Relaxed structures from a DFT study of an interstitial N2 molecule in amorphous In-Ga-Zn oxide (In:Ga:Zn = 3:1:2)

They can include metastable forms and reference structures, such as a clean host or a free molecule. Learned potentials proposed many of the starting structures, and made any amorphous part.

A periodic cell (Ga12In36N2O96Zn24), relaxed in r2SCAN:
170
Lattice="12.8635 0 0 0 12.8635 0 0 0 12.8635" pbc="T T T"
In 9.915 7.811 0.038
In 3.685 12.291 0.149
O 10.137 9.826 0.219
Ga 12.026 9.968 0.156
O 6.491 1.473 0.251
Zn 3.15 5.801 0.256
Zn 4.173 8.828 0.314
O 6.121 8.854 0.32
In 12.779 4.621 0.434
O 12.05 8.008 0.358
O 10.922 3.359 0.507
O 1.387 3.244 0.696
O 4.384 4.129 0.753
O 1.287 6.357 0.795
O 2.996 10.347 0.824
O 3.5 1.313 0.974
Zn 8.355 1.355 1.142
In 6.999 10.671 1.129
O 7.954 3.469 1.273
In 6.354 6.86 1.281
O 4.223 7.104 1.281
O 8.552 12.08 1.326
In 9.622 4.799 1.399
O 5.371 11.972 1.399
O 8.544 6.849 1.486
O 0.138 0.649 1.604
Zn 11.613 2.054 1.736
O 0.038 10.492 1.723
Zn 1.837 1.846 1.927
In 5.459 1.087 2.048
O 11.576 5.497 2.031
In 12.685 7.331 2.248
Ga 1.783 10.17 2.204
O 9.975 1.13 2.536
Ga 4.454 4.279 2.565
O 7.759 9.46 2.647
O 6.082 5.298 2.834
O 10.696 8.199 2.847
Ga 8.876 8.009 2.942
O 1.734 8.486 2.981
Ga 9.279 12.265 2.961
O 3.023 5.158 3.249
In 3.411 7.205 3.215
O 7.229 1.413 3.293
O 4.888 2.67 3.309
In 7.396 3.525 3.337
N 4.371 10.101 3.32
In 12.647 12.22 3.274
O 12.116 2.943 3.45
O 9.487 4.054 3.481
O 1.776 11.545 3.479
N 5.202 10.745 3.627
O 10.78 11.483 3.662
O 2.076 2.055 3.78
O 5.153 7.713 4.132
Zn 10.991 9.58 4.124
In 11.443 4.97 4.202
O 0.17 6.586 4.169
O 8.07 11.862 4.308
In 10.375 2.095 4.401
O 8.029 7.35 4.396
Zn 7.489 9.981 4.516
Zn 1.709 5.317 4.637
Zn 3.72 1.925 4.709
Ga 0.599 2.331 4.776
O 12.433 0.708 4.942
In 6.408 6.161 4.948
Zn 7.462 0.65 5.11
Ga 2.556 11.569 5.14
O 3.949 12.786 5.093
O 6.755 4.087 5.221
O 12.571 9.732 5.219
In 1.134 8.27 5.264
O 9.373 9.675 5.278
O 0.441 4.185 5.41
O 2.728 6.881 5.415
O 10.417 6.24 5.59
O 2.799 9.761 5.656
O 9.355 0.901 5.755
Zn 9.579 11.662 5.756
O 10.727 3.48 5.955
In 4.522 8.544 5.996
O 6.292 9.624 5.983
In 8.994 7.874 6.231
O 4.291 2.468 6.515
O 1.244 2.006 6.633
O 7.908 6.099 6.729
O 5.248 6.645 6.735
Zn 11.716 6.772 6.845
O 1.723 11.924 6.753
O 6.581 0.878 6.914
In 6.296 3.122 6.957
Zn 11.866 9.864 7.013
In 0.016 0.207 7.139
In 4.506 0.228 7.061
In 9.475 4.802 7.077
O 0.577 7.395 7.173
O 11.168 11.689 7.163
In 12.459 3.598 7.271
Zn 3.293 6.323 7.261
O 8.405 11.468 7.449
Zn 9.844 1.734 7.515
O 10.632 8.401 7.535
O 8.42 3.092 7.748
In 6.763 10.167 7.893
In 2.427 10.296 7.928
O 4.505 11.132 7.86
O 11.722 1.75 8.001
In 2.686 2.833 7.963
O 11.361 5.236 8.044
O 3.417 8.357 7.956
In 6.668 6.466 8.337
O 7.824 8.41 8.264
O 3.212 4.838 8.443
Ga 7.499 0.206 8.508
O 0.371 9.818 8.55
Ga 9.917 11.704 8.552
O 6.178 4.3 8.684
O 3.564 1.022 8.756
O 0.888 3.622 8.919
Ga 0.259 7.991 8.903
O 9.288 0.51 9.013
O 6.591 11.662 9.316
O 9.047 6.061 9.369
In 9.681 8.359 9.445
O 0.303 12.695 9.372
Zn 7.598 3.155 9.549
O 6.776 1.372 9.812
O 1.613 7.16 9.847
Ga 4.783 11.217 9.832
O 10.316 10.551 9.921
O 2.854 10.97 9.946
In 12.761 2.013 9.976
Zn 4.589 4.755 9.993
Zn 1.615 5.119 9.957
O 5.38 6.579 9.956
O 11.638 7.559 9.996
In 3.823 7.943 9.992
Zn 2.154 0.052 10.121
O 11 3.365 10.107
Zn 12.404 10.971 10.123
Zn 4.847 1.44 10.162
In 11.092 5.441 10.182
O 5.345 9.468 10.178
O 1.982 1.915 10.741
O 4.872 3.09 11.108
In 8.101 5.873 11.206
O 8.489 8.104 11.25
O 4.788 12.541 11.212
O 8.162 3.672 11.285
O 0.014 5.399 11.348
Zn 6.903 9.287 11.316
O 2.981 5.033 11.353
O 0.277 9.591 11.482
Zn 6.918 0.207 11.573
In 10.048 2.451 11.628
Zn 2.066 10.275 11.65
O 12.049 1.478 11.833
In 0.759 7.428 11.826
O 2.889 8.407 11.794
O 7.498 11.115 11.918
O 8.964 0.784 12.094
O 1.719 12.264 12.133
In 3.005 2.994 12.225
O 9.99 5.818 12.227
In 9.565 11.617 12.152
O 11.713 11.686 12.193
O 6.538 5.66 12.479
Ga 0.089 0.129 12.639
In 6.361 3.544 12.616

A periodic cell (Ga12In36N2O96Zn24), relaxed in HSE06:
170
Lattice="12.8635 0 0 0 12.8635 0 0 0 12.8635" pbc="T T T"
In 9.906 7.818 0.052
In 3.682 12.293 0.146
O 10.139 9.823 0.232
Ga 12.023 9.967 0.161
O 6.499 1.498 0.255
Zn 3.135 5.795 0.26
Zn 4.165 8.823 0.316
O 6.121 8.86 0.333
In 12.779 4.625 0.418
O 12.04 8.007 0.359
O 10.928 3.36 0.509
O 1.396 3.269 0.689
O 4.396 4.128 0.748
O 1.268 6.365 0.773
O 3.003 10.355 0.834
O 3.497 1.31 0.96
In 6.978 10.677 1.147
Zn 8.35 1.384 1.173
O 7.949 3.504 1.276
In 6.347 6.847 1.252
O 4.227 7.1 1.283
In 9.633 4.801 1.4
O 5.372 11.996 1.394
O 8.538 12.077 1.357
O 8.523 6.863 1.488
O 0.136 0.651 1.599
Zn 11.611 2.055 1.744
O 0.047 10.49 1.717
Zn 1.839 1.862 1.918
In 5.456 1.111 2.027
O 11.584 5.483 2.027
In 12.675 7.319 2.236
Ga 1.783 10.163 2.208
O 9.972 1.129 2.549
Ga 4.461 4.284 2.558
O 7.747 9.477 2.66
O 6.079 5.31 2.832
O 10.675 8.188 2.84
Ga 8.854 8.018 2.942
O 1.747 8.477 2.975
Ga 9.29 12.265 2.977
O 3.035 5.169 3.238
In 3.417 7.206 3.218
O 7.22 1.446 3.288
O 4.87 2.666 3.292
In 7.401 3.55 3.336
N 4.378 10.15 3.329
In 12.655 12.229 3.264
O 12.107 2.942 3.458
O 9.488 4.053 3.476
O 1.759 11.525 3.495
O 10.799 11.479 3.64
N 5.19 10.795 3.659
O 2.067 2.073 3.773
O 0.171 6.576 4.143
Zn 10.991 9.574 4.113
In 11.454 4.964 4.195
O 5.133 7.723 4.151
O 8.085 11.87 4.319
In 10.375 2.102 4.398
O 8.021 7.356 4.405
Zn 7.497 9.986 4.539
Zn 1.705 5.31 4.617
Zn 3.712 1.917 4.702
Ga 0.595 2.326 4.776
O 12.445 0.702 4.932
In 6.401 6.181 4.945
Zn 7.476 0.662 5.103
O 3.911 12.789 5.128
O 6.748 4.11 5.214
O 12.561 9.672 5.224
Ga 2.537 11.556 5.157
In 1.136 8.244 5.267
O 9.375 9.662 5.279
O 0.44 4.177 5.412
O 2.721 6.866 5.415
O 10.425 6.217 5.576
O 9.365 0.909 5.742
O 2.795 9.751 5.664
Zn 9.586 11.658 5.761
O 10.734 3.466 5.95
In 4.519 8.557 6.006
O 6.273 9.645 6.001
In 9.015 7.854 6.22
O 4.3 2.477 6.505
O 1.24 2.001 6.63
O 7.929 6.102 6.745
O 5.262 6.664 6.728
O 1.676 11.891 6.752
O 6.579 0.889 6.916
In 6.294 3.137 6.944
Zn 11.702 6.752 6.864
In 9.476 4.782 7.04
Zn 11.869 9.851 7.017
In 0.009 0.206 7.14
In 4.513 0.241 7.068
O 0.572 7.37 7.167
O 11.172 11.683 7.156
In 12.462 3.585 7.269
Zn 3.309 6.327 7.261
O 8.408 11.464 7.445
Zn 9.845 1.729 7.512
O 10.624 8.378 7.526
O 8.419 3.094 7.732
In 2.686 2.835 7.937
In 6.794 10.159 7.893
In 2.428 10.303 7.934
O 4.48 11.161 7.87
O 11.729 1.748 8.001
O 11.342 5.2 8.034
O 3.422 8.371 7.965
In 6.667 6.47 8.329
O 7.825 8.402 8.275
O 3.21 4.822 8.424
Ga 7.495 0.202 8.505
O 0.388 9.794 8.54
Ga 9.918 11.693 8.544
O 3.569 1.053 8.745
O 6.188 4.304 8.665
O 0.893 3.605 8.911
Ga 0.279 7.973 8.891
O 9.282 0.495 8.996
O 6.587 11.651 9.295
O 9.075 6.071 9.405
In 9.692 8.344 9.441
O 0.298 12.692 9.372
Zn 7.593 3.152 9.542
O 6.783 1.359 9.82
Ga 4.781 11.214 9.828
O 5.354 6.582 9.915
O 1.616 7.154 9.855
O 10.349 10.507 9.859
O 2.852 10.967 9.948
In 12.77 2.007 9.976
Zn 4.582 4.756 9.98
Zn 1.617 5.11 9.957
O 11.651 7.538 9.967
In 3.832 7.964 9.993
Zn 2.145 0.047 10.127
O 11.018 3.364 10.129
Zn 12.392 10.945 10.099
Zn 4.849 1.439 10.166
In 11.096 5.433 10.165
O 5.347 9.476 10.201
O 1.978 1.902 10.762
O 4.877 3.095 11.107
In 8.135 5.869 11.223
O 4.779 12.536 11.209
O 8.17 3.672 11.278
O 12.861 5.405 11.345
O 8.507 8.107 11.255
Zn 6.918 9.3 11.334
O 2.974 5.014 11.357
O 0.266 9.59 11.489
Zn 6.928 0.218 11.587
In 10.064 2.455 11.638
Zn 2.058 10.269 11.649
O 12.053 1.467 11.822
In 0.739 7.429 11.813
O 2.891 8.409 11.784
O 7.515 11.132 11.947
O 8.984 0.805 12.138
O 1.715 12.254 12.145
In 3.007 2.995 12.218
O 11.691 11.688 12.221
O 9.992 5.825 12.262
In 9.559 11.646 12.263
O 6.548 5.665 12.453
Ga 0.084 0.122 12.635
In 6.367 3.556 12.602
